Relaxed structures: P4/nmm BiOF(001) on Ia-3 Lu2O3(100)

8 cells of BiOF(001) on 1 of Lu2O3(100), with [1-10] along [001]; the film is strained by −2.9% and −2.9% in the plane and +3.4% along its normal. The learned potential PET-MAD placed the film on the substrate, for up to three pairs of terminations. DFT then relaxed up to 6 Å on each side of the interface, with the rest of the substrate held and the rest of the film rigid, and the same atoms of each slab alone.

The strained slab of P4/nmm BiOF(001) alone (48 Bi, 48 F and 48 O atoms), relaxed in r2SCAN+rVV10:
144
Lattice="10.2395 0 0 0 10.2395 0 0 0 30.24" pbc="T T F"
F 0.08 2.129 6.626
F 5.203 2.13 6.633
F 2.628 4.68 6.637
F 7.744 4.677 6.623
F 0.089 7.252 6.644
F 5.206 7.25 6.636
F 2.619 9.796 6.622
F 7.741 9.806 6.658
Bi 2.63 2.128 7.429
Bi 7.751 2.128 7.432
Bi 0.079 4.683 7.43
Bi 5.197 4.682 7.429
Bi 2.633 7.247 7.432
Bi 7.754 7.248 7.432
Bi 0.078 9.805 7.432
Bi 5.198 9.803 7.431
O 1.356 0.846 8.76
O 3.914 0.847 8.758
O 6.476 0.844 8.758
O 9.033 0.844 8.758
O 1.357 3.404 8.762
O 3.917 3.404 8.757
O 6.475 3.405 8.763
O 9.033 3.408 8.758
O 1.355 5.966 8.758
O 3.917 5.965 8.759
O 6.474 5.965 8.757
O 9.041 5.964 8.761
O 1.354 8.524 8.76
O 3.916 8.525 8.762
O 6.476 8.528 8.761
O 9.037 8.526 8.762
Bi 0.071 2.122 10.088
Bi 5.191 2.12 10.09
Bi 2.638 4.687 10.089
Bi 7.758 4.687 10.09
Bi 0.076 7.242 10.091
Bi 5.196 7.242 10.091
Bi 2.637 9.808 10.089
Bi 7.757 9.805 10.091
F 2.635 2.122 10.946
F 7.753 2.124 10.948
F 0.074 4.685 10.944
F 5.196 4.685 10.947
F 7.766 7.241 10.948
F 0.066 9.803 10.946
F 5.189 9.803 10.942
F 2.639 7.249 10.951
F 0.081 2.127 12.919
F 5.201 2.127 12.919
F 2.641 4.686 12.919
F 7.761 4.686 12.919
F 0.081 7.246 12.919
F 5.201 7.246 12.919
F 2.641 9.806 12.919
F 7.761 9.806 12.919
Bi 2.638 2.126 13.78
Bi 7.758 2.126 13.78
Bi 0.078 4.686 13.78
Bi 5.198 4.686 13.78
Bi 2.638 7.246 13.78
Bi 7.758 7.246 13.78
Bi 0.078 9.806 13.78
Bi 5.198 9.806 13.78
O 1.359 0.846 15.12
O 3.919 0.846 15.12
O 6.479 0.846 15.12
O 9.039 0.846 15.12
O 1.359 3.406 15.12
O 3.919 3.405 15.12
O 6.479 3.406 15.12
O 9.038 3.405 15.12
O 1.359 5.965 15.12
O 3.919 5.966 15.12
O 6.479 5.965 15.12
O 9.039 5.966 15.12
O 1.359 8.526 15.12
O 3.919 8.525 15.12
O 6.479 8.526 15.12
O 9.038 8.525 15.12
Bi 0.084 2.128 16.46
Bi 5.203 2.128 16.46
Bi 2.643 4.688 16.46
Bi 7.763 4.688 16.46
Bi 0.084 7.248 16.46
Bi 5.203 7.248 16.46
Bi 2.643 9.808 16.46
Bi 7.763 9.808 16.46
F 2.639 2.126 17.318
F 7.759 2.126 17.318
F 0.079 4.686 17.318
F 5.199 4.686 17.318
F 2.639 7.246 17.318
F 7.759 7.246 17.318
F 0.079 9.806 17.318
F 5.199 9.806 17.318
F 0.073 2.12 19.312
F 5.193 2.12 19.312
F 2.633 4.68 19.312
F 7.753 4.68 19.312
F 0.073 7.24 19.312
F 5.193 7.24 19.312
F 2.633 9.8 19.312
F 7.753 9.8 19.312
Bi 2.628 2.129 20.186
Bi 7.748 2.129 20.186
Bi 0.068 4.689 20.186
Bi 5.188 4.689 20.186
Bi 2.628 7.249 20.186
Bi 7.748 7.249 20.186
Bi 0.068 9.809 20.186
Bi 5.188 9.809 20.186
O 1.351 0.849 21.515
O 3.911 0.848 21.514
O 6.471 0.849 21.515
O 9.031 0.848 21.514
O 1.351 3.407 21.514
O 3.911 3.409 21.515
O 6.471 3.407 21.514
O 9.03 3.409 21.515
O 1.351 5.969 21.515
O 3.911 5.967 21.514
O 6.471 5.969 21.515
O 9.031 5.967 21.514
O 1.351 8.527 21.514
O 3.911 8.528 21.515
O 6.471 8.527 21.514
O 9.03 8.528 21.515
Bi 0.068 2.126 22.852
Bi 5.188 2.126 22.852
Bi 2.628 4.686 22.852
Bi 7.748 4.686 22.852
Bi 0.068 7.245 22.852
Bi 5.188 7.245 22.852
Bi 2.628 9.805 22.852
Bi 7.748 9.805 22.852
F 2.635 2.13 23.658
F 7.755 2.13 23.658
F 0.076 4.69 23.658
F 5.195 4.69 23.658
F 2.635 7.25 23.658
F 7.755 7.25 23.658
F 0.076 9.81 23.658
F 5.195 9.81 23.658

The interface (48 Bi, 48 F, 64 Lu and 144 O atoms), relaxed in r2SCAN+rVV10:
304
Lattice="10.2395 0 0 0 10.2395 0 0 0 56" pbc="T T F"
O 8.641 6.395 7.604
Lu 4.771 7.437 8.809
Lu 9.754 7.615 8.811
Lu 2.535 0.127 9.146
Lu 7.916 5.096 9.06
O 1.357 8.552 9.541
O 3.85 1.578 9.78
O 9.248 3.618 9.819
O 6.37 6.756 9.76
O 3.634 6.191 9.868
O 4.071 9.027 9.904
O 8.786 9.011 9.894
O 6.956 0.855 10.032
O 6.459 3.995 10.248
O 1.242 1.13 10.341
O 9.104 6.34 10.376
Lu 5.287 0.431 11.034
Lu 7.758 2.461 10.993
Lu 5.215 5.334 11.222
Lu 2.547 7.615 11.208
Lu 7.63 7.798 11.248
Lu 10.178 9.929 11.213
Lu 2.668 2.428 11.305
Lu 10.121 4.731 11.36
O 1.131 6.339 12.214
O 9.194 1.216 12.298
O 4.031 3.875 12.267
O 6.14 9.032 12.261
O 1.57 9.105 12.522
O 3.576 1.097 12.597
O 1.256 3.55 12.592
O 8.688 4.011 12.642
O 6.685 6.244 12.582
O 6.373 1.624 12.668
O 3.877 6.683 12.684
O 8.98 8.693 12.733
Lu 7.64 0.053 13.463
Lu 2.584 5.116 13.474
Lu 4.822 2.536 13.814
Lu 9.899 2.548 13.822
Lu 0.331 7.689 13.806
Lu 5.445 7.681 13.805
Lu 2.564 10.225 14.141
Lu 7.667 5.125 14.161
O 1.23 1.562 14.947
O 6.349 3.558 14.947
O 9.01 6.682 14.947
O 3.89 8.678 14.947
O 8.678 1.11 15.067
O 3.558 4.01 15.067
O 1.562 6.229 15.067
O 6.682 9.13 15.067
O 4.01 1.23 15.399
O 9.13 3.89 15.399
O 6.229 6.349 15.399
O 1.11 9.01 15.399
Lu 0 0.339 16.397
Lu 2.56 2.56 16.397
Lu 7.68 2.56 16.397
Lu 5.12 4.78 16.397
Lu 0 5.459 16.397
Lu 2.56 7.68 16.397
Lu 7.68 7.68 16.397
Lu 5.12 9.9 16.397
O 6.229 1.23 17.395
O 1.11 3.89 17.395
O 4.01 6.349 17.395
O 9.13 9.01 17.395
O 1.562 1.11 17.727
O 6.682 4.01 17.727
O 8.678 6.229 17.727
O 3.558 9.13 17.727
O 9.01 1.562 17.848
O 3.89 3.558 17.848
O 1.23 6.682 17.848
O 6.349 8.678 17.848
Lu 7.68 0 18.618
Lu 2.56 5.12 18.618
Lu 0.339 2.56 18.957
Lu 5.459 2.56 18.957
Lu 4.78 7.68 18.957
Lu 9.9 7.68 18.957
Lu 2.56 0 19.297
Lu 7.68 5.12 19.297
O 3.89 1.562 20.067
O 9.01 3.558 20.067
O 6.349 6.682 20.067
O 1.23 8.678 20.067
O 6.682 1.11 20.187
O 1.562 4.01 20.187
O 3.558 6.229 20.187
O 8.678 9.13 20.187
O 1.11 1.23 20.519
O 6.229 3.89 20.519
O 9.13 6.349 20.519
O 4.01 9.01 20.519
Lu 5.12 0.339 21.517
Lu 2.56 2.56 21.517
Lu 7.68 2.56 21.517
Lu 0 4.78 21.517
Lu 5.12 5.459 21.517
Lu 2.56 7.68 21.517
Lu 7.68 7.68 21.517
Lu 0 9.9 21.517
O 9.13 1.23 22.515
O 4.01 3.89 22.515
O 1.11 6.349 22.515
O 6.229 9.01 22.515
O 3.558 1.11 22.847
O 8.678 4.01 22.847
O 6.682 6.229 22.847
O 1.562 9.13 22.847
O 6.349 1.562 22.967
O 1.23 3.558 22.967
O 3.89 6.682 22.967
O 9.01 8.678 22.967
Lu 7.672 0.008 23.733
Lu 2.569 5.121 23.731
Lu 4.776 2.553 24.074
Lu 9.909 2.558 24.073
Lu 0.349 7.701 24.078
Lu 5.422 7.703 24.076
Lu 7.681 5.149 24.42
Lu 2.591 10.201 24.432
O 6.349 3.595 25.147
O 1.248 1.547 25.17
O 3.872 8.643 25.217
O 8.673 1.134 25.319
O 3.543 3.978 25.308
O 1.561 6.248 25.251
O 9.005 6.694 25.321
O 6.663 9.143 25.282
O 4.063 1.222 25.639
O 6.23 6.377 25.616
O 1.069 9.03 25.6
O 9.129 3.908 25.662
Lu 0.148 5.516 26.526
Lu 0.028 0.315 26.63
Lu 2.588 2.465 26.617
Lu 7.667 2.606 26.565
Lu 5.064 4.889 26.588
Lu 7.579 7.836 26.575
Lu 4.976 9.812 26.802
Lu 2.502 7.807 26.852
O 1.165 3.929 27.532
O 3.789 6.224 27.52
O 9.008 9.123 27.531
O 6.223 1.2 27.777
O 6.617 4.039 27.909
O 3.346 9.346 27.866
O 1.393 1.261 27.992
O 3.825 3.481 28.148
O 1.08 6.597 28.082
O 6.401 8.695 28.077
O 8.87 1.712 28.166
Lu 2.479 5.186 28.744
Lu 7.699 10.149 28.708
Lu 0.329 2.623 28.941
Lu 5.501 2.728 28.921
O 1.456 3.94 30.402
F 3.311 5.727 30.717
F 7.807 10.171 30.884
F 10.039 2.062 30.991
F 5.354 2.583 31.038
F 7.844 5.171 31.23
F 0.155 7.699 31.291
F 5.304 7.718 31.342
F 2.701 10.191 31.311
Bi 2.646 2.596 31.886
Bi 0.183 5.155 31.881
Bi 5.354 5.259 32.006
Bi 2.775 7.766 31.96
Bi 0.203 10.129 32.045
Bi 7.847 2.578 32.092
Bi 7.883 7.644 32.095
Bi 5.24 10.183 32.093
O 1.429 3.827 33.231
O 3.994 3.879 33.189
O 9.096 1.247 33.34
O 1.419 1.282 33.292
O 9.139 3.823 33.31
O 1.493 6.381 33.255
O 4.037 6.435 33.334
O 4.022 1.28 33.382
O 6.552 1.293 33.355
O 6.563 3.865 33.368
O 6.593 6.419 33.421
O 9.117 6.408 33.447
O 1.468 8.948 33.417
O 9.132 8.945 33.42
O 4.011 8.97 33.409
O 6.585 8.985 33.375
Bi 0.174 2.557 34.644
Bi 5.248 2.59 34.638
Bi 2.737 5.119 34.589
Bi 7.851 0.015 34.73
Bi 2.722 0.053 34.687
Bi 7.878 5.104 34.713
Bi 0.203 7.639 34.687
Bi 5.278 7.679 34.745
F 7.872 2.538 35.528
F 2.697 2.57 35.481
F 0.196 5.083 35.505
F 5.253 5.188 35.525
F 2.788 7.61 35.542
F 5.28 0.029 35.571
F 0.132 0.057 35.551
F 7.828 7.695 35.602
F 2.739 0.017 37.515
F 7.859 0.017 37.515
F 0.179 2.577 37.515
F 5.299 2.577 37.515
F 2.739 5.137 37.515
F 7.859 5.137 37.515
F 0.179 7.696 37.515
F 5.299 7.696 37.515
Bi 0.177 0.017 38.377
Bi 5.296 0.017 38.377
Bi 2.736 2.577 38.377
Bi 7.856 2.577 38.377
Bi 0.177 5.136 38.377
Bi 5.296 5.136 38.377
Bi 2.736 7.696 38.377
Bi 7.856 7.696 38.377
O 1.457 1.296 39.716
O 4.017 1.296 39.716
O 6.577 1.296 39.716
O 9.137 1.296 39.716
O 1.458 3.856 39.716
O 4.017 3.856 39.716
O 6.577 3.856 39.716
O 9.137 3.856 39.716
O 1.457 6.415 39.716
O 4.017 6.416 39.716
O 6.577 6.415 39.716
O 9.137 6.416 39.716
O 1.458 8.976 39.716
O 4.017 8.975 39.716
O 6.577 8.976 39.716
O 9.137 8.975 39.716
Bi 2.742 0.019 41.056
Bi 7.861 0.019 41.056
Bi 0.182 2.579 41.056
Bi 5.301 2.579 41.056
Bi 2.742 5.138 41.056
Bi 7.861 5.138 41.056
Bi 0.182 7.698 41.056
Bi 5.301 7.698 41.056
F 0.178 0.016 41.914
F 5.298 0.016 41.914
F 2.738 2.576 41.914
F 7.857 2.576 41.914
F 0.178 5.136 41.914
F 5.298 5.136 41.914
F 2.738 7.696 41.914
F 7.857 7.696 41.914
F 2.731 0.01 43.908
F 7.851 0.01 43.908
F 0.172 2.57 43.908
F 5.291 2.57 43.908
F 2.731 5.13 43.908
F 7.851 5.13 43.908
F 0.172 7.69 43.908
F 5.291 7.69 43.908
Bi 0.167 0.02 44.782
Bi 5.286 0.02 44.782
Bi 2.727 2.579 44.782
Bi 7.846 2.579 44.782
Bi 0.167 5.139 44.782
Bi 5.286 5.139 44.782
Bi 2.727 7.699 44.782
Bi 7.846 7.699 44.782
O 1.449 1.299 46.111
O 4.009 1.298 46.11
O 6.569 1.299 46.111
O 9.129 1.298 46.11
O 1.449 3.858 46.11
O 4.009 3.859 46.111
O 6.569 3.858 46.11
O 9.129 3.859 46.111
O 1.449 6.419 46.111
O 4.009 6.417 46.11
O 6.569 6.419 46.111
O 9.129 6.417 46.11
O 1.449 8.977 46.11
O 4.009 8.979 46.111
O 6.569 8.977 46.11
O 9.129 8.979 46.111
Bi 2.726 0.016 47.448
Bi 7.846 0.016 47.448
Bi 0.166 2.576 47.448
Bi 5.286 2.576 47.448
Bi 2.726 5.136 47.448
Bi 7.846 5.136 47.448
Bi 0.166 7.696 47.448
Bi 5.286 7.696 47.448
F 0.174 0.021 48.254
F 5.294 0.021 48.254
F 2.734 2.581 48.254
F 7.854 2.581 48.254
F 0.174 5.14 48.254
F 5.294 5.14 48.254
F 2.734 7.7 48.254
F 7.854 7.7 48.254
